Relaxed point defects in ZnGeIn2N4 (I-42m)

Each is one defect in a periodic cell, named by the atoms that it adds and removes. Nearby atoms may have rearranged, and its site needn't be the most stable one. Unless it was free, the lattice is the bulk crystal's, which may come from another functional.

N in place of one In atom (Ge8In15N33Zn8, charge -1, atomic moments summing to 0.7 μB), loosely relaxed in r2SCAN:
64
Lattice="-9.5481 0 0 0 -9.5481 0 -4.774 -4.774 9.3954" pbc="T T T"
Zn -4.801 -9.54 0.019
Zn -0.019 -4.859 0.033
Zn -4.795 -4.786 0.005
Ge -7.193 -2.412 0.045
Ge -2.396 -2.362 0.029
N -8.308 -8.303 0.832
N -3.498 -8.267 1.037
N -6.093 -6.071 1.025
N -1.266 -6.082 0.988
N -3.516 -3.49 1.043
N -8.312 -3.546 1.088
N -6.105 -1.257 1.065
N -1.276 -1.236 1.073
In -7.308 -9.395 2.278
In -4.794 -7.166 2.319
In -2.355 -4.858 2.262
In -4.8 -2.371 2.335
In -2.238 -9.36 2.359
In -7.321 -4.963 2.36
In -9.571 -2.391 2.368
N -9.192 -7.465 3.253
N -8.445 -10.626 3.644
N -3.606 -10.589 3.593
N -5.911 -8.442 3.625
N -3.689 -5.873 3.623
N -10.727 -3.684 3.639
N -5.968 -3.73 3.593
N -10.356 -8.072 3.74
N -8.732 -6.214 3.703
Ge -4.779 -9.542 4.646
Zn -7.174 -2.393 4.623
Zn -2.422 -7.064 4.704
Ge -9.716 -4.836 4.714
Ge -4.805 -4.778 4.661
Zn -2.427 -2.38 4.653
Ge -9.461 -9.526 4.757
Zn -7.114 -7.263 4.774
N -8.477 -3.734 5.618
N -5.897 -10.659 5.695
N -10.677 -10.617 5.674
N -3.657 -8.416 5.677
N -5.913 -5.899 5.713
N -3.696 -3.66 5.712
N -8.4 -8.442 5.851
N -10.754 -5.884 5.85
In -9.544 -11.947 6.963
In -4.799 -11.934 7.036
In -11.943 -9.521 7.019
In -4.785 -7.177 7.036
In -7.214 -4.787 7.006
In -7.121 -9.575 7.116
In -9.574 -7.16 7.104
In -12.014 -4.748 7.13
N -6.114 -13.055 8.278
N -10.779 -13.026 8.296
N -13.043 -10.802 8.28
N -8.322 -10.842 8.316
N -10.849 -8.289 8.381
N -6.044 -8.246 8.381
N -13.085 -6.107 8.365
N -8.287 -6.033 8.371
Ge -11.974 -11.958 9.341
Zn -4.82 -14.279 9.366
Ge -7.146 -11.915 9.387

Zn in place of one N atom (Ge8In16N31Zn9, charge +1), loosely relaxed in r2SCAN:
64
Lattice="-9.5481 0 0 0 -9.5481 0 -4.774 -4.774 9.3954" pbc="T T T"
Zn -4.79 -9.561 0.028
Ge -2.45 -7.168 0.016
Ge -7.156 -2.365 0.025
Ge -2.433 -2.413 0.017
Zn -9.291 -7.421 0.131
N -3.507 -8.291 1.048
N -1.146 -6.189 1.049
N -6.014 -5.999 0.999
N -8.277 -3.481 1.047
N -3.5 -3.53 1.072
N -1.33 -1.323 1.091
N -6.127 -1.197 1.089
In -4.792 -7.161 2.336
In -7.168 -4.775 2.339
In -2.321 -4.818 2.337
In -4.808 -2.365 2.348
In -7.344 -9.455 2.381
In -2.398 -9.541 2.388
In -9.538 -2.392 2.389
In -9.381 -7.367 2.679
N -5.902 -8.422 3.625
N -3.647 -5.894 3.612
N -5.885 -3.675 3.644
N -8.453 -10.729 3.736
N -3.67 -10.678 3.661
N -8.391 -5.848 3.718
N -10.655 -3.679 3.661
N -10.744 -8.495 3.795
Ge -4.788 -9.528 4.647
Zn -7.121 -7.173 4.724
Zn -2.413 -7.116 4.711
Ge -9.546 -4.759 4.726
Ge -4.759 -4.793 4.654
Zn -11.922 -2.393 4.676
Zn -7.154 -2.415 4.678
Ge -9.554 -9.607 4.757
N -5.93 -10.622 5.679
N -8.446 -8.435 5.75
N -3.691 -8.397 5.682
N -5.864 -5.88 5.736
N -3.634 -3.694 5.69
N -10.681 -10.696 5.781
N -10.666 -5.87 5.752
N -8.411 -3.67 5.763
In -4.748 -11.891 6.826
In -9.5 -11.926 7.032
In -7.155 -9.54 7.036
In -11.913 -9.439 6.965
In -4.779 -7.189 7.013
In -9.541 -7.137 7.041
In -7.153 -4.802 7.032
In -11.934 -4.75 7.052
N -13.073 -10.715 8.208
N -10.761 -13.047 8.33
N -13.046 -6.055 8.339
N -5.989 -13.008 8.353
N -8.259 -10.801 8.368
N -6.07 -8.254 8.357
N -10.815 -8.231 8.366
N -8.274 -6.034 8.378
Ge -11.817 -11.816 9.248
Zn -4.953 -5.115 9.258
Zn -9.53 -9.495 9.38
Zn -4.755 -9.431 9.358

Zn in place of one N atom (Ge8In16N31Zn9, charge +3), loosely relaxed in r2SCAN:
64
Lattice="-9.5481 0 0 0 -9.5481 0 -4.774 -4.774 9.3954" pbc="T T T"
Zn -4.671 -9.535 0.029
Ge -2.402 -7.148 0.01
Zn -0.046 -4.729 0.025
Ge -7.184 -2.432 0.029
Ge -2.431 -2.411 0.017
Zn -7.487 -9.244 0.249
N -1.237 -6.084 1.041
N -3.509 -8.251 1.057
N -5.993 -5.947 1.076
N -8.31 -3.484 1.059
N -3.529 -3.492 1.075
N -1.349 -1.314 1.1
N -6.161 -1.164 1.061
In -9.479 -7.241 2.292
In -2.412 -9.523 2.385
In -4.768 -7.146 2.375
In -2.376 -4.794 2.352
In -7.178 -4.722 2.386
In -9.58 -2.389 2.384
In -4.775 -2.35 2.377
In -7.143 -9.616 2.753
N -10.633 -8.434 3.64
N -8.428 -5.918 3.615
N -3.673 -10.628 3.681
N -5.847 -8.37 3.747
N -3.669 -5.865 3.663
N -10.682 -3.672 3.666
N -5.905 -3.618 3.663
N -8.506 -10.743 3.79
Zn -2.373 -7.138 4.648
Zn -2.399 -11.921 4.68
Zn -7.182 -7.12 4.738
Ge -9.558 -4.801 4.655
Ge -4.791 -4.75 4.68
Zn -7.147 -11.971 4.774
Ge -9.59 -9.542 4.756
Ge -4.743 -9.526 4.76
N -10.641 -5.92 5.707
N -5.898 -5.849 5.742
N -8.476 -3.696 5.735
N -3.693 -3.616 5.711
N -10.714 -10.656 5.775
N -5.881 -10.639 5.768
N -8.449 -8.429 5.754
N -3.639 -8.357 5.75
In -11.937 -4.768 6.856
In -9.53 -11.919 7.008
In -11.935 -9.465 7.025
In -4.81 -7.132 7.034
In -7.206 -4.78 7.023
In -4.774 -11.928 7.054
In -7.167 -9.534 7.054
In -9.545 -7.148 7.055
N -6.077 -13.035 8.341
N -13.081 -10.733 8.348
N -10.904 -13.046 8.378
N -8.293 -10.822 8.358
N -10.825 -8.243 8.382
N -6.059 -8.245 8.364
N -8.288 -6.041 8.375
N -13.028 -5.945 8.396
Ge -11.795 -11.624 9.28
Zn -5.157 -4.955 9.251
Zn -9.496 -9.489 9.387

Zn in place of one N atom (Ge8In16N31Zn9, charge +5), loosely relaxed in r2SCAN:
64
Lattice="-9.5481 0 0 0 -9.5481 0 -4.774 -4.774 9.3954" pbc="T T T"
Ge -2.504 -7.178 0.009
Zn -0.008 -4.586 0.005
Zn -4.739 -0.048 0.003
Zn -9.385 -7.269 0.122
N -3.524 -8.305 1.045
N -1.209 -6.125 1.041
N -8.263 -3.48 1.044
N -3.507 -3.527 1.045
N -6.052 -1.252 1.025
N -5.992 -5.999 1.061
N -1.331 -1.329 1.062
In -2.419 -9.585 2.349
In -4.748 -7.174 2.367
In -7.166 -4.741 2.356
In -2.394 -4.73 2.39
In -9.559 -2.397 2.352
In -4.764 -2.406 2.361
In -7.048 -9.705 2.5
In -9.75 -7.027 2.803
N -3.641 -5.904 3.639
N -8.469 -10.676 3.663
N -3.673 -10.675 3.666
N -10.743 -8.523 3.735
N -5.895 -8.404 3.653
N -8.371 -5.839 3.723
N -10.635 -3.66 3.666
N -5.882 -3.669 3.654
Ge -9.551 -9.578 4.744
Ge -4.776 -9.55 4.679
Zn -7.138 -7.164 4.73
Zn -2.451 -7.143 4.74
Ge -4.768 -4.796 4.667
Ge -9.537 -4.729 4.745
Zn -11.918 -2.386 4.675
Zn -7.154 -2.412 4.674
N -5.939 -10.632 5.688
N -8.444 -8.435 5.729
N -3.69 -8.431 5.73
N -10.653 -5.89 5.724
N -5.87 -5.888 5.731
N -3.618 -3.696 5.676
N -10.678 -10.689 5.765
N -8.386 -3.644 5.754
In -4.777 -11.946 6.788
In -9.489 -11.925 6.997
In -11.908 -9.473 6.977
In -7.168 -9.537 7.031
In -9.542 -7.153 7.032
In -4.792 -7.176 7.02
In -11.941 -4.786 7.011
In -7.152 -4.814 7.02
N -10.763 -13.1 8.336
N -13.045 -10.884 8.339
N -6.069 -8.271 8.342
N -8.266 -6.049 8.346
N -5.982 -13 8.383
N -8.29 -10.805 8.362
N -10.833 -8.275 8.352
N -13.044 -6.035 8.35
Ge -11.587 -11.736 9.181
Zn -5.003 -5.118 9.197
Zn -9.508 -9.474 9.366
Ge -11.936 -7.157 9.394
Ge -7.199 -7.193 9.388

Zn in place of one N atom (Ge8In16N31Zn9, charge -1), loosely relaxed in r2SCAN:
64
Lattice="-9.5481 0 0 0 -9.5481 0 -4.774 -4.774 9.3954" pbc="T T T"
Zn -4.73 -9.519 0.008
Zn -9.496 -4.758 0.01
Ge -2.473 -2.469 0.028
Zn -0.909 -9.44 0.143
Ge -7.085 -2.341 0.071
Zn -8.263 -8.997 0.397
N -6 -6.005 1.012
N -1.249 -6.046 1.002
N -3.48 -8.232 1.064
N -3.558 -3.572 1.059
N -8.252 -3.441 1.064
N -5.967 -1.24 1.119
N -1.502 -1.387 1.187
In -9.543 -7.428 2.169
In -7.168 -4.795 2.329
In -2.365 -4.806 2.334
In -4.797 -7.139 2.363
In -4.732 -2.398 2.408
In -9.532 -2.33 2.373
In -7.116 -9.545 2.543
In -2.472 -9.503 2.494
N -8.477 -6 3.52
N -10.67 -3.666 3.625
N -10.683 -8.425 3.735
N -5.82 -8.407 3.748
N -3.647 -5.884 3.664
N -5.874 -3.694 3.662
N -8.422 -10.72 3.787
N -3.678 -10.663 3.765
Ge -9.558 -4.842 4.583
Zn -11.912 -11.946 4.727
Ge -9.542 -9.533 4.728
Zn -11.941 -7.138 4.718
Zn -7.162 -7.149 4.677
Ge -4.75 -4.781 4.714
Zn -7.091 -2.419 4.721
Ge -4.745 -9.514 4.81
N -8.423 -3.738 5.588
N -10.663 -10.64 5.746
N -8.413 -8.411 5.749
N -10.646 -5.894 5.707
N -5.86 -10.667 5.794
N -3.657 -8.344 5.824
N -5.861 -5.899 5.752
N -3.652 -3.662 5.765
In -9.394 -11.895 6.89
In -7.247 -4.826 6.943
In -11.904 -9.495 7.046
In -7.102 -9.489 7.048
In -9.55 -7.15 7.032
In -11.82 -4.703 7.018
In -4.736 -11.944 7.116
In -4.72 -7.038 7.169
N -10.57 -13 8.208
N -6.291 -12.946 8.193
N -12.99 -10.755 8.328
N -8.305 -10.709 8.311
N -10.813 -8.213 8.366
N -6.012 -8.231 8.396
N -8.27 -6.066 8.365
N -12.924 -5.89 8.475
Ge -11.773 -11.926 9.273
Ge -7.245 -11.823 9.37
Zn -9.58 -9.516 9.368

Zn in place of one N atom (Ge8In16N31Zn9, charge +2, atomic moments summing to 0.7 μB), loosely relaxed in r2SCAN:
64
Lattice="-9.5481 0 0 0 -9.5481 0 -4.774 -4.774 9.3954" pbc="T T T"
Zn -4.692 -9.524 0.024
Ge -2.391 -7.149 0.014
Zn -0.045 -4.724 0.016
Ge -7.17 -2.425 0.035
Ge -2.436 -2.41 0.02
Zn -7.513 -9.236 0.266
N -1.217 -6.097 1.049
N -5.997 -5.933 1.046
N -3.505 -8.249 1.056
N -8.307 -3.477 1.06
N -3.524 -3.499 1.076
N -1.352 -1.319 1.105
N -6.146 -1.169 1.067
In -9.424 -7.281 2.271
In -2.369 -4.804 2.346
In -2.409 -9.516 2.389
In -4.793 -7.142 2.356
In -7.168 -4.726 2.376
In -9.567 -2.379 2.395
In -4.781 -2.346 2.372
In -7.219 -9.579 2.737
N -10.623 -8.437 3.642
N -8.423 -5.917 3.611
N -3.666 -10.634 3.681
N -5.85 -8.382 3.737
N -3.674 -5.87 3.65
N -10.679 -3.677 3.662
N -5.9 -3.622 3.667
N -8.499 -10.776 3.834
Zn -2.372 -7.139 4.638
Zn -2.393 -11.922 4.684
Ge -4.745 -9.526 4.749
Zn -7.175 -7.127 4.732
Ge -9.553 -4.805 4.654
Ge -4.785 -4.754 4.679
Ge -9.585 -9.553 4.76
Zn -7.143 -2.434 4.785
N -3.64 -8.351 5.732
N -10.647 -5.918 5.703
N -5.894 -5.851 5.744
N -8.482 -3.704 5.748
N -3.688 -3.623 5.713
N -10.711 -10.658 5.781
N -5.877 -10.642 5.763
N -8.446 -8.427 5.757
In -11.919 -4.753 6.877
In -9.545 -11.926 7.035
In -11.929 -9.452 7.016
In -7.16 -9.538 7.05
In -4.798 -7.136 7.032
In -7.202 -4.779 7.025
In -4.761 -11.918 7.055
In -9.543 -7.141 7.051
N -6.067 -13.038 8.341
N -13.094 -10.675 8.301
N -10.91 -13.026 8.383
N -8.275 -10.821 8.357
N -10.816 -8.233 8.377
N -6.062 -8.238 8.362
N -8.288 -6.037 8.379
N -13.026 -5.948 8.397
Ge -11.918 -11.643 9.341
Zn -5.156 -4.965 9.255
Zn -9.499 -9.495 9.383

Zn in place of one Ge atom (Ge7In16N32Zn9, charge -2), loosely relaxed in r2SCAN:
64
Lattice="-9.5481 0 0 0 -9.5481 0 -4.774 -4.774 9.3954" pbc="T T T"
Zn -9.549 -9.548 0.012
Ge -7.165 -7.164 0.005
Ge -2.383 -2.383 0.005
N -8.274 -8.271 1.05
N -3.513 -8.272 1.016
N -6.046 -6.043 1.037
N -1.277 -6.036 1.016
N -8.274 -3.508 1.014
N -3.504 -3.5 1.039
N -6.04 -1.273 1.016
N -1.277 -1.275 1.05
In -4.766 -7.164 2.339
In -7.167 -4.764 2.339
In -2.383 -4.781 2.341
In -4.783 -2.38 2.34
In -7.175 -9.569 2.367
In -2.376 -9.526 2.365
In -9.571 -7.173 2.366
In -9.526 -2.374 2.367
N -8.345 -10.751 3.612
N -3.674 -10.665 3.645
N -5.872 -8.43 3.642
N -10.751 -8.346 3.611
N -8.431 -5.873 3.643
N -3.673 -5.875 3.648
N -10.665 -3.675 3.643
N -5.875 -3.673 3.646
Zn -11.937 -11.936 4.716
Zn -9.55 -9.55 4.697
Ge -4.774 -9.547 4.695
Zn -7.158 -7.156 4.715
Zn -2.39 -7.158 4.669
Ge -9.548 -4.774 4.695
Ge -4.774 -4.773 4.694
Zn -7.158 -2.39 4.67
N -5.875 -10.663 5.745
N -3.677 -8.428 5.747
N -10.668 -5.871 5.746
N -5.878 -5.872 5.742
N -8.433 -3.671 5.745
N -3.675 -3.669 5.741
N -10.755 -10.747 5.777
N -8.346 -8.337 5.776
In -9.571 -11.92 7.023
In -4.767 -11.927 7.05
In -11.926 -9.568 7.025
In -7.176 -9.524 7.021
In -9.526 -7.17 7.022
In -4.785 -7.164 7.049
In -11.931 -4.763 7.048
In -7.169 -4.78 7.049
N -8.271 -10.823 8.339
N -10.824 -8.27 8.339
N -13.051 -6.044 8.349
N -10.824 -13.056 8.373
N -6.046 -13.05 8.351
N -13.058 -10.823 8.374
N -6.04 -8.272 8.372
N -8.273 -6.037 8.373
Ge -7.164 -11.932 9.386
Zn -9.547 -9.546 9.375
Zn -4.776 -9.547 9.389
Ge -11.932 -7.163 9.385
Zn -9.549 -4.773 9.388

Zn in place of one Ge atom (Ge7In16N32Zn9, charge -1, atomic moments summing to 0.8 μB), loosely relaxed in r2SCAN:
64
Lattice="-9.5481 0 0 0 -9.5481 0 -4.774 -4.774 9.3954" pbc="T T T"
Zn -9.549 -9.547 0.01
Ge -7.162 -7.163 0.005
Ge -2.386 -2.386 0.005
N -3.513 -8.275 1.017
N -6.047 -6.042 1.035
N -1.273 -6.034 1.017
N -8.273 -3.501 1.027
N -3.505 -3.5 1.038
N -6.046 -1.275 1.028
N -8.277 -8.268 1.051
N -1.28 -1.271 1.051
In -4.768 -7.162 2.338
In -7.162 -4.771 2.343
In -2.386 -4.78 2.339
In -4.777 -2.386 2.345
In -7.168 -9.55 2.364
In -2.384 -9.526 2.367
In -9.57 -7.164 2.367
In -9.545 -2.38 2.364
N -8.345 -10.75 3.624
N -3.673 -10.665 3.648
N -5.874 -8.43 3.646
N -10.746 -8.35 3.622
N -8.43 -5.874 3.647
N -3.677 -5.872 3.645
N -10.666 -3.672 3.646
N -5.881 -3.668 3.649
Zn -9.556 -9.539 4.699
Ge -4.774 -9.55 4.696
Zn -7.148 -7.148 4.712
Zn -2.398 -7.15 4.665
Ge -9.546 -4.773 4.695
Ge -4.776 -4.772 4.696
Zn -7.149 -2.399 4.683
Zn -2.398 -2.398 4.714
N -5.876 -10.665 5.745
N -3.674 -8.427 5.74
N -10.669 -5.874 5.739
N -5.879 -5.874 5.742
N -8.431 -3.671 5.745
N -3.674 -3.668 5.742
N -10.742 -10.752 5.761
N -8.342 -8.352 5.76
In -9.564 -11.93 7.029
In -11.928 -9.56 7.015
In -7.165 -9.532 7.029
In -9.536 -7.168 7.013
In -4.781 -7.16 7.048
In -11.935 -4.766 7.048
In -4.769 -11.932 7.052
In -7.164 -4.779 7.051
N -8.273 -10.822 8.339
N -10.822 -8.273 8.335
N -10.826 -13.057 8.37
N -6.046 -13.05 8.354
N -13.048 -10.817 8.362
N -6.039 -8.269 8.37
N -13.051 -6.045 8.352
N -8.279 -6.048 8.361
Ge -7.164 -11.932 9.387
Zn -9.546 -9.549 9.376
Zn -4.774 -9.545 9.39
Ge -11.934 -7.161 9.384
Zn -9.551 -4.774 9.39

Zn in place of one In atom (Ge8In15N32Zn9, charge -1), loosely relaxed in r2SCAN:
64
Lattice="-9.5481 0 0 0 -9.5481 0 -4.774 -4.774 9.3954" pbc="T T T"
Zn -9.54 -9.505 0.029
Zn -4.777 -9.545 0.004
Ge -7.192 -7.165 0.023
Ge -2.355 -7.159 0.024
Zn -9.559 -4.815 0.031
Zn -4.773 -4.778 0.005
Ge -7.166 -2.386 0.009
Ge -2.381 -2.389 0.009
N -3.501 -8.277 1.035
N -6.052 -6.043 1.035
N -8.279 -3.502 1.043
N -6.062 -1.263 1.05
N -1.272 -1.269 1.041
N -8.332 -8.209 1.083
N -1.22 -6.11 1.086
N -3.49 -3.508 1.05
In -7.205 -9.504 2.335
Zn -9.548 -7.159 2.349
In -4.775 -7.16 2.34
In -2.346 -4.817 2.336
In -4.775 -2.387 2.346
In -2.345 -9.506 2.357
In -7.204 -4.815 2.357
In -9.549 -2.386 2.353
N -3.653 -10.648 3.644
N -10.6 -8.381 3.607
N -5.891 -8.433 3.65
N -8.499 -5.938 3.609
N -5.895 -3.673 3.643
N -8.432 -10.658 3.659
N -3.659 -5.89 3.652
N -10.665 -3.663 3.657
Ge -9.553 -9.516 4.671
Ge -4.773 -9.542 4.686
Zn -11.896 -7.169 4.66
Zn -7.201 -7.15 4.66
Ge -9.546 -4.806 4.672
Ge -4.775 -4.78 4.686
Zn -7.165 -2.389 4.684
Zn -2.384 -2.384 4.681
N -5.886 -10.658 5.731
N -10.657 -10.649 5.728
N -8.433 -8.432 5.745
N -3.658 -8.428 5.729
N -10.668 -5.885 5.747
N -5.895 -5.892 5.728
N -8.443 -3.671 5.729
N -3.666 -3.66 5.73
In -9.55 -11.934 7.044
In -4.775 -11.934 7.042
In -11.934 -9.546 7.042
In -7.162 -9.549 7.046
In -9.549 -7.16 7.047
In -4.776 -7.161 7.045
In -11.939 -4.771 7.047
In -7.165 -4.775 7.042
N -6.051 -13.051 8.342
N -13.047 -10.82 8.342
N -10.834 -13.043 8.36
N -8.262 -10.829 8.361
N -10.824 -8.271 8.359
N -6.043 -8.282 8.362
N -8.272 -6.053 8.357
N -13.053 -6.043 8.36

Ge in place of one N atom (Ge9In16N31Zn8, charge +1), loosely relaxed in r2SCAN:
64
Lattice="-9.5481 0 0 0 -9.5481 0 -4.774 -4.774 9.3954" pbc="T T T"
Zn -4.712 -9.542 0.004
Zn -0.966 -9.461 0.033
Ge -2.473 -2.474 0.024
Ge -7.038 -2.352 0.107
Ge -8.338 -8.946 0.495
N -6.055 -6.055 1.015
N -1.249 -6.045 0.98
N -3.476 -8.235 1.055
N -3.552 -3.587 1.053
N -8.241 -3.442 1.062
N -5.878 -1.3 1.131
N -1.49 -1.368 1.163
In -9.645 -7.239 2.323
In -7.16 -4.781 2.338
In -2.373 -4.802 2.335
In -4.792 -7.144 2.354
In -9.541 -2.339 2.358
In -7.034 -9.657 2.539
In -2.485 -9.522 2.476
In -4.684 -2.439 2.45
N -8.445 -5.967 3.572
N -10.673 -3.664 3.617
N -10.674 -8.45 3.706
N -5.831 -8.412 3.721
N -3.645 -5.897 3.656
N -5.869 -3.707 3.677
N -8.421 -10.726 3.758
N -3.667 -10.654 3.783
Ge -9.566 -4.809 4.611
Zn -11.904 -11.943 4.731
Ge -9.52 -9.549 4.72
Zn -7.14 -7.164 4.696
Zn -2.402 -7.146 4.717
Ge -4.742 -4.797 4.719
Zn -7.094 -2.419 4.714
Ge -4.754 -9.504 4.805
N -8.434 -3.711 5.605
N -10.654 -10.637 5.74
N -8.411 -8.416 5.737
N -10.646 -5.906 5.701
N -5.875 -10.65 5.778
N -3.665 -8.331 5.83
N -5.843 -5.91 5.768
N -3.647 -3.669 5.765
In -9.398 -11.883 6.91
In -7.263 -4.843 6.915
In -11.906 -9.496 7.024
In -9.548 -7.167 7.028
In -11.81 -4.709 6.997
In -4.765 -11.947 7.074
In -7.103 -9.481 7.052
In -4.71 -7.021 7.203
N -6.334 -12.923 8.148
N -10.589 -13.012 8.22
N -13.007 -10.771 8.297
N -8.32 -10.692 8.322
N -8.265 -6.078 8.349
N -10.829 -8.221 8.357
N -6 -8.231 8.401
N -12.878 -5.818 8.569
Ge -11.77 -11.898 9.19
Ge -7.262 -11.825 9.353
Zn -14.256 -9.521 9.389
Zn -9.601 -9.522 9.377

Ge in place of one N atom (Ge9In16N31Zn8, charge +3), loosely relaxed in r2SCAN:
64
Lattice="-9.5481 0 0 0 -9.5481 0 -4.774 -4.774 9.3954" pbc="T T T"
Zn -0.021 -4.624 0.032
Ge -7.142 -2.39 0.014
Ge -9.556 -7.531 0.156
Ge -6.833 -7.339 0.214
N -3.545 -8.278 1.031
N -1.245 -6.136 0.967
N -8.266 -3.499 1.04
N -3.502 -3.511 1.049
N -6.058 -1.264 1.039
N -5.903 -5.964 1.061
N -1.334 -1.344 1.079
In -7.14 -9.361 2.229
In -2.418 -9.552 2.326
In -7.123 -4.77 2.329
In -4.727 -7.132 2.414
In -2.388 -4.729 2.371
In -9.501 -2.373 2.379
In -4.791 -2.371 2.352
In -9.675 -7.091 2.746
N -3.661 -10.659 3.646
N -8.414 -10.55 3.574
N -10.623 -3.656 3.642
N -10.761 -8.497 3.734
N -5.858 -8.392 3.67
N -3.589 -5.89 3.685
N -8.37 -5.839 3.697
N -5.871 -3.663 3.654
Zn -2.362 -2.368 4.643
Zn -7.162 -2.339 4.604
Ge -9.546 -9.563 4.718
Ge -4.762 -9.524 4.661
Zn -7.114 -7.167 4.72
Ge -4.75 -4.779 4.673
Ge -9.527 -4.725 4.729
Zn -11.971 -7.167 4.789
N -10.683 -10.679 5.741
N -5.933 -10.601 5.66
N -8.45 -8.411 5.714
N -10.638 -5.87 5.73
N -5.851 -5.872 5.741
N -3.6 -3.678 5.683
N -8.384 -3.618 5.707
N -3.645 -8.493 5.795
In -4.778 -11.908 6.756
In -9.534 -11.929 6.993
In -7.166 -9.518 7.005
In -9.561 -7.169 7.037
In -4.767 -7.183 7.011
In -7.167 -4.792 7.003
In -11.905 -4.748 7.038
In -11.943 -9.616 7.101
N -6.144 -12.821 8.249
N -10.694 -13.104 8.321
N -8.366 -10.714 8.301
N -10.859 -8.284 8.342
N -6.045 -8.277 8.339
N -13.018 -6.051 8.331
N -8.247 -6.064 8.332
N -13.106 -11.158 8.575
Zn -4.865 -5.208 9.35
Ge -7.414 -11.863 9.351
Zn -9.555 -9.463 9.383
Ge -7.191 -7.206 9.38
Zn -9.519 -4.849 9.371

Ge in place of one N atom (Ge9In16N31Zn8, charge +5), loosely relaxed in r2SCAN:
64
Lattice="-9.5481 0 0 0 -9.5481 0 -4.774 -4.774 9.3954" pbc="T T T"
Zn -0.014 -4.544 0.001
Zn -4.747 -0.045 0.007
Ge -9.367 -7.38 0.2
N -3.524 -8.288 1.032
N -1.156 -6.167 0.989
N -8.268 -3.468 1.045
N -3.493 -3.532 1.042
N -6.062 -1.251 1.026
N -5.988 -5.987 1.063
N -1.337 -1.327 1.074
In -2.424 -9.569 2.345
In -4.763 -2.403 2.348
In -4.75 -7.166 2.368
In -7.166 -4.735 2.351
In -2.379 -4.733 2.384
In -9.56 -2.394 2.368
In -7.073 -9.693 2.492
In -9.7 -7.071 2.855
N -5.901 -8.396 3.64
N -3.629 -5.902 3.631
N -5.879 -3.662 3.644
N -8.483 -10.668 3.675
N -3.678 -10.669 3.651
N -8.361 -5.826 3.727
N -10.631 -3.668 3.666
N -10.772 -8.523 3.754
Ge -4.781 -9.542 4.658
Zn -7.133 -7.164 4.731
Ge -4.762 -4.79 4.65
Zn -7.158 -2.412 4.668
Zn -2.373 -2.382 4.658
Ge -9.572 -9.58 4.756
Zn -2.449 -7.136 4.753
Ge -9.53 -4.728 4.752
N -5.948 -10.614 5.672
N -8.459 -8.424 5.724
N -3.694 -8.438 5.724
N -10.648 -5.881 5.729
N -5.862 -5.875 5.723
N -3.615 -3.691 5.665
N -10.699 -10.697 5.775
N -8.378 -3.648 5.763
In -4.788 -11.936 6.743
In -9.494 -11.926 6.992
In -11.935 -9.48 6.984
In -7.171 -9.524 7.019
In -9.552 -7.153 7.041
In -4.79 -7.174 7
In -11.942 -4.777 7.004
In -7.147 -4.827 7.02
N -10.763 -13.097 8.332
N -8.295 -10.79 8.342
N -6.072 -8.255 8.33
N -13.032 -6.052 8.321
N -5.934 -12.943 8.405
N -13.116 -10.952 8.408
N -10.843 -8.285 8.352
N -8.265 -6.04 8.354
Ge -11.566 -11.746 9.199
Zn -4.943 -5.192 9.249
Ge -7.303 -11.925 9.386
Zn -9.511 -9.47 9.364
Ge -11.931 -7.157 9.389
Ge -7.2 -7.19 9.387

Ge in place of one N atom (Ge9In16N31Zn8, charge -1), loosely relaxed in r2SCAN:
64
Lattice="-9.5481 0 0 0 -9.5481 0 -4.774 -4.774 9.3954" pbc="T T T"
Zn -4.772 -9.545 0.002
Zn -9.544 -4.776 0.004
Ge -8.452 -8.428 0.953
N -3.497 -8.269 1.05
N -5.95 -5.951 1.023
N -1.337 -5.982 1.037
N -8.268 -3.497 1.049
N -3.529 -3.52 1.03
N -5.995 -1.325 1.033
N -1.358 -1.359 1.053
In -2.357 -9.531 2.348
In -9.53 -2.362 2.349
In -4.785 -7.162 2.353
In -7.162 -4.789 2.351
In -2.424 -4.742 2.358
In -4.75 -2.413 2.357
In -7.051 -9.664 2.505
In -9.678 -7.037 2.52
N -3.636 -10.675 3.648
N -10.675 -3.638 3.647
N -5.824 -8.434 3.724
N -3.67 -5.876 3.669
N -8.433 -5.818 3.732
N -5.877 -3.67 3.666
N -8.431 -10.733 3.756
N -10.738 -8.435 3.762
Zn -11.934 -11.935 4.714
Ge -9.55 -9.552 4.703
Ge -4.716 -9.57 4.717
Zn -7.163 -7.162 4.678
Zn -2.42 -7.115 4.736
Ge -4.768 -4.768 4.719
Ge -9.571 -4.716 4.72
Zn -7.114 -2.418 4.735
N -10.661 -10.66 5.734
N -8.43 -8.429 5.73
N -3.645 -8.425 5.724
N -5.892 -5.887 5.736
N -8.427 -3.639 5.723
N -5.844 -10.675 5.75
N -10.678 -5.841 5.751
N -3.659 -3.657 5.766
In -9.487 -11.892 7
In -7.142 -9.556 7.017
In -11.896 -9.489 7.003
In -4.8 -7.213 6.999
In -9.554 -7.141 7.016
In -7.211 -4.791 7.003
In -4.746 -11.935 7.107
In -11.938 -4.746 7.11
N -10.71 -13.005 8.288
N -6.142 -13.039 8.28
N -8.259 -10.792 8.337
N -13.003 -10.719 8.292
N -10.786 -8.262 8.337
N -6.06 -8.283 8.346
N -13.037 -6.156 8.271
N -8.279 -6.061 8.343
Zn -5.015 -5.036 9.192
Ge -11.797 -11.81 9.307
Ge -7.174 -11.919 9.394
Zn -9.51 -9.511 9.359
Ge -11.916 -7.18 9.39
Ge -7.209 -7.21 9.384
